Relaxed surfaces of Hf5Te4 (I4/m)

Miller indices refer to the conventional cell with roughly a = 10.7 Å, c = 3.8 Å. A slab's termination, or an adsorbate's site, needn't be the most stable one. Unless it was free, the lattice is the bulk crystal's, which may come from another functional.

A (210) slab (25 Hf and 20 Te atoms), relaxed in r2SCAN:
45
Lattice="3.8019 0 0 0 23.9438 0 0 0 29.5079" pbc="T T F"
Te 0 16.432 7.579
Hf 1.901 14.27 7.803
Te 0 12.093 8.029
Te 1.901 9.115 9.79
Hf 1.901 16.668 9.785
Hf 0 14.468 10.048
Hf 0 6.992 10.161
Hf 1.901 11.958 10.268
Te 1.901 4.82 10.37
Hf 0 9.718 11.945
Te 0 17.011 11.919
Te 0 1.817 12.203
Hf 1.901 7.26 12.343
Te 0 12.572 12.391
Hf 1.901 14.82 12.435
Hf 0 4.675 12.612
Hf 1.901 23.617 12.617
Te 0 21.448 12.909
Te 1.901 9.7 14.186
Hf 1.901 2.54 14.314
Te 1.901 5.358 14.702
Hf 0 7.563 14.743
Hf 0 0 14.754
Hf 0 16.381 14.765
Te 1.901 18.586 14.806
Hf 1.901 21.404 15.194
Te 1.901 14.244 15.322
Te 0 2.496 16.599
Hf 1.901 0.327 16.891
Hf 0 19.268 16.896
Hf 1.901 9.124 17.073
Te 0 11.372 17.117
Hf 1.901 16.683 17.165
Te 0 22.127 17.305
Te 0 6.933 17.589
Hf 0 14.225 17.563
Te 1.901 19.124 19.138
Hf 1.901 11.986 19.24
Hf 0 16.952 19.347
Hf 0 9.476 19.459
Hf 1.901 7.276 19.723
Te 1.901 14.829 19.718
Te 0 11.851 21.479
Hf 1.901 9.674 21.705
Te 0 7.512 21.929

A (120) slab (25 Hf and 20 Te atoms), relaxed in r2SCAN:
45
Lattice="3.8019 0 0 0 23.9438 0 0 0 30.5113" pbc="T T F"
Te 0 22.966 7.492
Hf 1.901 0.967 8.533
Hf 1.901 21.946 9.414
Te 0 2.927 9.466
Te 1.901 6.327 9.837
Hf 0 23.903 10.515
Hf 0 8.212 10.926
Te 0 20.883 11.329
Hf 1.901 2.136 11.57
Hf 0 4.9 11.578
Te 1.901 10.159 11.854
Te 0 13.596 12.252
Hf 1.901 22.674 12.684
Hf 1.901 7.12 12.845
Te 0 0.812 13.418
Hf 1.901 15.47 13.395
Te 1.901 4.168 13.656
Hf 0 9.392 13.946
Hf 1.901 12.105 13.97
Te 0 17.375 14.44
Te 1.901 20.694 14.779
Hf 0 5.96 14.966
Hf 0 14.366 15.256
Hf 0 22.773 15.545
Te 1.901 8.039 15.732
Te 0 11.358 16.071
Hf 1.901 16.628 16.541
Hf 0 19.341 16.565
Te 1.901 0.621 16.855
Te 0 3.977 17.093
Hf 1.901 13.263 17.116
Hf 1.901 21.613 17.666
Hf 1.901 6.058 17.827
Te 0 15.136 18.26
Te 1.901 18.573 18.657
Hf 1.901 2.653 18.941
Hf 0 23.833 18.933
Te 0 7.849 19.182
Hf 0 20.52 19.585
Hf 0 4.83 19.996
Te 1.901 22.406 20.674
Te 0 1.861 21.046
Hf 1.901 6.786 21.097
Hf 1.901 3.822 21.978
Te 0 5.766 23.019
